Relaxed structures: Pm-3m TaIr3(110) on Cmcm Sr3Sn2O7(100)

3 cells of TaIr3(110) on 2 of Sr3Sn2O7(100), with [1-10] along [001]; the film is strained by +3.9% and −0.7% in the plane and −0.3% along its normal. The learned potential PET-MAD placed the film on the substrate, for up to three pairs of terminations. DFT then relaxed up to 6 Å on each side of the interface, with the rest of the substrate held and the rest of the film rigid, and the same atoms of each slab alone.

The interface (45 Ir, 56 O, 16 Sn, 24 Sr and 15 Ta atoms), relaxed in r2SCAN+rVV10:
156
Lattice="5.7091 0 0 0 11.5818 0 0 0 48" pbc="T T F"
O 1.438 1.78 7.329
O 4.27 4.007 7.329
O 1.438 7.571 7.329
O 4.27 9.798 7.329
Sr 4.271 1.554 7.549
Sr 4.271 7.345 7.549
Sr 1.43 4.234 7.55
Sr 1.43 10.025 7.55
O 5.701 0.005 9.073
O 2.845 5.782 9.086
O 5.701 5.796 9.073
O 2.845 11.572 9.086
Sn 1.426 1.437 9.327
Sn 4.282 4.35 9.328
Sn 1.426 7.228 9.327
Sn 4.282 10.141 9.328
O 0.005 2.9 9.637
O 2.86 2.887 9.645
O 0.005 8.69 9.637
O 2.86 8.678 9.645
O 1.421 1.052 11.347
O 4.282 4.738 11.346
O 1.421 6.843 11.347
O 4.282 10.529 11.346
Sr 4.281 1.466 11.357
Sr 1.431 4.325 11.356
Sr 4.281 7.257 11.357
Sr 1.431 10.116 11.356
O 0 2.896 13.067
O 2.854 2.896 13.067
O 0 8.686 13.067
O 2.854 8.686 13.067
Sn 1.427 1.442 13.363
Sn 4.282 4.349 13.363
Sn 1.427 7.233 13.363
Sn 4.282 10.14 13.363
O 0 0 13.605
O 2.854 0 13.605
O 0 5.791 13.605
O 2.854 5.791 13.605
Sr 4.282 1.51 15.178
Sr 1.427 4.281 15.178
Sr 4.282 7.301 15.178
Sr 1.427 10.072 15.178
O 1.427 1.758 15.389
O 4.282 4.033 15.389
O 1.427 7.549 15.389
O 4.282 9.824 15.389
O 4.282 1.137 17.561
O 1.427 4.654 17.561
O 4.282 6.928 17.561
O 1.427 10.445 17.561
Sr 1.427 1.386 17.773
Sr 4.282 4.405 17.773
Sr 1.427 7.177 17.773
Sr 4.282 10.196 17.773
O 0 2.896 19.346
O 2.854 2.896 19.346
O 0 8.686 19.346
O 2.854 8.686 19.346
Sn 4.282 1.453 19.588
Sn 1.427 4.338 19.588
Sn 4.282 7.244 19.588
Sn 1.427 10.128 19.588
O 0 0 19.883
O 2.854 0 19.883
O 0 5.791 19.883
O 2.854 5.791 19.883
O 1.476 3.902 21.548
Sr 1.346 7.281 21.553
O 4.346 7.677 21.618
O 1.525 9.778 21.577
Sr 4.197 10.211 21.619
Sr 1.352 1.396 21.665
O 4.316 1.711 21.717
Sr 4.234 4.261 21.672
O 2.642 6.069 23.287
O 5.55 5.64 23.414
Sn 1.447 4.413 23.461
O 5.449 11.16 23.498
O 2.448 0.245 23.574
Sn 4.302 7.339 23.628
Sn 1.439 10.099 23.56
O 0.359 8.408 23.842
Sn 4.348 1.365 23.89
O 0.258 2.864 23.922
O 3.128 9.053 23.936
O 3.052 3.372 23.985
Sr 1.635 6.973 25.544
Sr 4.444 4.591 25.6
O 4.144 6.992 25.567
Sr 1.756 1.977 25.681
Sr 4.577 9.918 25.907
O 1.058 4.514 26.426
O 0.57 0.155 26.606
O 0.83 8.79 26.709
Ta 0.702 0.412 28.434
Ta 0.898 4.431 28.354
Ta 0.781 8.366 28.502
Ir 3.581 0.514 28.595
Ir 3.697 4.388 28.576
Ir 3.639 8.261 28.619
Ir 2.14 2.465 29.637
Ir 5.116 2.458 29.667
Ir 2.174 6.309 29.679
Ir 5.126 6.313 29.691
Ir 2.198 10.189 29.786
Ir 5.059 10.188 29.77
Ta 3.621 4.386 31.137
Ir 0.785 0.541 31.191
Ta 3.654 0.57 31.151
Ir 0.783 4.388 31.151
Ir 0.785 8.245 31.206
Ta 3.642 8.228 31.158
Ir 2.213 2.47 32.489
Ir 5.064 2.472 32.489
Ir 2.217 6.312 32.497
Ir 5.062 6.309 32.495
Ir 2.219 10.187 32.513
Ir 5.054 10.187 32.511
Ta 0.784 0.531 33.869
Ir 3.638 0.533 33.868
Ta 0.784 4.392 33.869
Ir 3.638 4.394 33.868
Ta 0.784 8.252 33.869
Ir 3.638 8.254 33.868
Ir 2.211 2.461 35.239
Ir 5.065 2.462 35.238
Ir 2.211 6.322 35.239
Ir 5.065 6.323 35.238
Ir 2.211 10.182 35.239
Ir 5.065 10.183 35.238
Ir 0.784 0.533 36.61
Ta 3.637 0.532 36.631
Ir 0.784 4.393 36.61
Ta 3.637 4.393 36.631
Ir 0.784 8.254 36.61
Ta 3.637 8.253 36.631
Ir 2.217 2.462 37.961
Ir 5.061 2.46 37.959
Ir 2.217 6.323 37.961
Ir 5.061 6.321 37.959
Ir 2.217 10.184 37.961
Ir 5.061 10.181 37.959
Ir 3.641 0.533 39.323
Ir 3.641 4.394 39.323
Ir 3.641 8.254 39.323
Ta 0.787 0.533 39.428
Ta 0.787 4.394 39.428
Ta 0.787 8.254 39.428
Ir 2.177 2.461 40.592
Ir 5.109 2.463 40.588
Ir 2.177 6.322 40.592
Ir 5.109 6.324 40.588
Ir 2.177 10.182 40.592
Ir 5.109 10.184 40.588

The strained slab of Pm-3m TaIr3(110) alone (45 Ir and 15 Ta atoms), relaxed in r2SCAN+rVV10:
60
Lattice="5.7091 0 0 0 11.5818 0 0 0 25.6" pbc="T T F"
Ta 0.716 0.532 6.826
Ir 3.57 0.532 6.781
Ta 0.715 4.393 6.826
Ir 3.57 4.393 6.781
Ta 0.716 8.253 6.826
Ir 3.57 8.253 6.781
Ir 2.129 2.462 7.919
Ir 5.012 2.462 7.919
Ir 2.129 6.323 7.919
Ir 5.012 6.323 7.919
Ir 2.129 10.184 7.919
Ir 5.012 10.184 7.919
Ir 0.716 0.532 9.352
Ta 3.57 0.532 9.384
Ir 0.716 4.393 9.352
Ta 3.571 4.393 9.383
Ir 0.716 8.254 9.352
Ta 3.57 8.253 9.384
Ir 2.147 2.463 10.728
Ir 4.993 2.462 10.728
Ir 2.147 6.323 10.728
Ir 4.993 6.323 10.728
Ir 2.147 10.184 10.728
Ir 4.993 10.184 10.728
Ta 0.716 0.531 12.108
Ir 3.57 0.533 12.108
Ta 0.716 4.392 12.108
Ir 3.57 4.394 12.108
Ta 0.716 8.252 12.108
Ir 3.57 8.255 12.108
Ir 2.143 2.461 13.479
Ir 4.998 2.462 13.477
Ir 2.143 6.322 13.479
Ir 4.998 6.323 13.477
Ir 2.143 10.182 13.479
Ir 4.998 10.183 13.477
Ir 0.716 0.533 14.849
Ir 0.716 4.394 14.849
Ir 0.716 8.254 14.849
Ta 3.57 0.532 14.87
Ta 3.57 4.393 14.87
Ta 3.57 8.254 14.87
Ir 2.149 2.462 16.2
Ir 4.993 2.46 16.199
Ir 2.149 6.323 16.2
Ir 4.993 6.321 16.199
Ir 2.149 10.184 16.2
Ir 4.993 10.181 16.199
Ir 3.573 0.533 17.562
Ir 3.573 4.394 17.562
Ir 3.573 8.254 17.562
Ta 0.719 0.533 17.667
Ta 0.719 4.394 17.667
Ta 0.719 8.254 17.667
Ir 2.109 2.461 18.831
Ir 5.042 2.463 18.827
Ir 2.109 6.322 18.831
Ir 5.042 6.324 18.827
Ir 2.109 10.183 18.831
Ir 5.042 10.184 18.827

The interface (45 Ir, 56 O, 16 Sn, 24 Sr and 15 Ta atoms), relaxed in r2SCAN+rVV10:
156
Lattice="5.7091 0 0 0 11.5818 0 0 0 46.08" pbc="T T F"
O 1.438 1.78 6.746
O 4.27 4.007 6.746
O 1.438 7.571 6.746
O 4.27 9.798 6.746
Sr 4.271 1.554 6.967
Sr 1.43 4.234 6.968
Sr 4.271 7.345 6.967
Sr 1.43 10.025 6.968
O 5.701 0.005 8.49
O 2.845 5.782 8.504
O 5.701 5.796 8.49
O 2.845 11.572 8.504
Sn 1.426 1.437 8.745
Sn 4.282 4.35 8.746
Sn 1.426 7.228 8.745
Sn 4.282 10.141 8.746
O 0.005 2.9 9.055
O 2.86 2.887 9.063
O 0.005 8.69 9.055
O 2.86 8.678 9.063
O 1.421 1.052 10.765
Sr 4.281 1.466 10.775
Sr 1.431 4.325 10.774
O 4.282 4.738 10.764
O 1.421 6.843 10.765
Sr 4.281 7.257 10.775
Sr 1.431 10.116 10.774
O 4.282 10.529 10.764
O 0 2.896 12.485
O 2.854 2.896 12.485
O 0 8.686 12.485
O 2.854 8.686 12.485
Sn 1.427 1.442 12.781
Sn 4.282 4.349 12.781
Sn 1.427 7.233 12.781
Sn 4.282 10.14 12.781
O 0 0 13.023
O 2.854 0 13.023
O 0 5.791 13.023
O 2.854 5.791 13.023
Sr 4.282 1.51 14.596
Sr 1.427 4.281 14.596
Sr 4.282 7.301 14.596
Sr 1.427 10.072 14.596
O 1.427 1.758 14.807
O 4.282 4.033 14.807
O 1.427 7.549 14.807
O 4.282 9.824 14.807
O 4.282 1.137 16.979
O 1.427 4.654 16.979
O 4.282 6.928 16.979
O 1.427 10.445 16.979
Sr 1.427 1.386 17.19
Sr 4.282 4.405 17.19
Sr 1.427 7.177 17.19
Sr 4.282 10.196 17.19
O 0 2.896 18.763
O 2.854 2.896 18.763
O 0 8.686 18.763
O 2.854 8.686 18.763
Sn 4.282 1.453 19.005
Sn 1.427 4.338 19.005
Sn 4.282 7.244 19.005
Sn 1.427 10.128 19.005
O 0 0 19.301
O 2.854 0 19.301
O 0 5.791 19.301
O 2.854 5.791 19.301
Sr 1.452 1.462 21.025
O 4.228 1.827 21.026
O 1.377 3.958 21.026
Sr 4.362 4.37 20.993
Sr 1.506 7.209 21
O 4.216 7.624 21.027
O 1.391 9.751 21.026
Sr 4.303 10.122 21.017
O 3.019 5.594 22.675
O 0.152 5.973 22.664
O 0.051 0.093 22.794
O 2.905 11.484 22.815
Sn 4.236 1.511 23.023
Sn 1.375 10.068 23.022
Sn 1.394 4.411 23.068
Sn 4.244 7.172 23.068
O 2.625 2.745 23.298
O 5.545 3.083 23.251
O 2.675 8.489 23.275
O 5.473 8.833 23.278
Sr 1.252 1.247 24.786
Sr 4.115 10.33 24.756
Sr 4.045 4.215 24.93
Sr 1.153 7.401 24.997
O 4.409 1.241 25.061
O 1.571 4.906 25.07
O 4.458 6.684 25.066
O 1.47 10.334 25.066
Ir 4.441 1.846 27.175
Ir 1.691 5.549 27.191
Ir 4.476 6.02 27.198
Ir 1.671 9.754 27.18
Ir 1.752 2.034 27.381
Ir 4.466 9.585 27.385
Ta 3.082 -0.001 28.489
Ir 0.152 3.864 28.535
Ta 3.223 3.915 28.49
Ir 0.306 7.728 28.545
Ta 2.948 7.694 28.451
Ir 0.234 0.02 28.569
Ir 4.496 1.928 29.899
Ir 1.667 5.767 29.884
Ir 4.512 5.841 29.888
Ir 1.674 9.669 29.899
Ir 1.625 1.948 29.955
Ir 4.547 9.65 29.956
Ta 0.231 0.01 31.245
Ta 0.194 3.88 31.228
Ta 0.271 7.721 31.237
Ir 3.085 0.009 31.27
Ir 3.088 3.875 31.267
Ir 3.082 7.727 31.261
Ir 1.659 1.939 32.628
Ir 4.513 1.94 32.626
Ir 1.659 5.8 32.628
Ir 4.513 5.801 32.626
Ir 1.659 9.661 32.628
Ir 4.513 9.661 32.626
Ir 0.231 0.011 33.996
Ta 3.086 0.009 33.997
Ir 0.231 3.872 33.996
Ta 3.086 3.87 33.997
Ir 0.231 7.733 33.996
Ta 3.086 7.731 33.997
Ir 1.655 1.939 35.376
Ir 4.516 1.939 35.375
Ir 1.655 5.8 35.376
Ir 4.516 5.8 35.375
Ir 1.655 9.66 35.376
Ir 4.516 9.66 35.375
Ta 0.23 0.009 36.744
Ir 3.089 0.011 36.739
Ta 0.23 3.869 36.744
Ir 3.089 3.872 36.739
Ta 0.23 7.73 36.744
Ir 3.089 7.732 36.739
Ir 1.694 1.938 38.177
Ir 4.479 1.939 38.183
Ir 1.694 5.799 38.177
Ir 4.479 5.8 38.183
Ir 1.694 9.659 38.177
Ir 4.479 9.66 38.183
Ir 0.235 0.009 39.332
Ta 3.085 0.009 39.299
Ir 0.235 3.869 39.332
Ta 3.085 3.87 39.299
Ir 0.235 7.73 39.332
Ta 3.085 7.73 39.299

The strained slab of Pm-3m TaIr3(110) alone (45 Ir and 15 Ta atoms), relaxed in r2SCAN+rVV10:
60
Lattice="5.7091 0 0 0 11.5818 0 0 0 25.6" pbc="T T F"
Ir 1.703 1.94 6.79
Ir 4.466 1.94 6.79
Ir 1.703 5.801 6.79
Ir 4.466 5.801 6.79
Ir 1.703 9.662 6.79
Ir 4.466 9.662 6.79
Ta 3.084 0.01 7.965
Ta 3.084 3.871 7.965
Ta 3.084 7.731 7.965
Ir 0.23 0.01 8.053
Ir 0.23 3.871 8.053
Ir 0.23 7.731 8.053
Ir 1.643 1.94 9.422
Ir 4.526 1.94 9.421
Ir 1.643 5.801 9.422
Ir 4.526 5.801 9.421
Ir 1.643 9.661 9.422
Ir 4.526 9.661 9.422
Ta 0.229 0.01 10.748
Ta 0.229 3.871 10.748
Ta 0.229 7.731 10.747
Ir 3.084 0.01 10.769
Ir 3.084 3.87 10.769
Ir 3.084 7.731 10.769
Ir 1.657 1.94 12.123
Ir 4.511 1.94 12.121
Ir 1.657 5.8 12.123
Ir 4.511 5.801 12.121
Ir 1.657 9.661 12.123
Ir 4.511 9.662 12.121
Ir 0.229 0.012 13.492
Ta 3.084 0.01 13.492
Ir 0.229 3.872 13.492
Ta 3.084 3.87 13.492
Ir 0.229 7.733 13.492
Ta 3.084 7.731 13.492
Ir 1.653 1.939 14.871
Ir 4.514 1.939 14.87
Ir 1.653 5.8 14.871
Ir 4.514 5.8 14.87
Ir 1.653 9.661 14.871
Ir 4.514 9.661 14.87
Ta 0.228 0.009 16.24
Ir 3.087 0.011 16.234
Ta 0.228 3.869 16.24
Ir 3.087 3.872 16.234
Ta 0.228 7.73 16.24
Ir 3.087 7.732 16.234
Ir 1.692 1.938 17.672
Ir 4.477 1.939 17.678
Ir 1.692 5.799 17.672
Ir 4.477 5.8 17.678
Ir 1.692 9.66 17.672
Ir 4.477 9.661 17.678
Ir 0.233 0.009 18.828
Ta 3.083 0.009 18.794
Ir 0.233 3.869 18.828
Ta 3.083 3.87 18.794
Ir 0.233 7.73 18.828
Ta 3.083 7.731 18.794
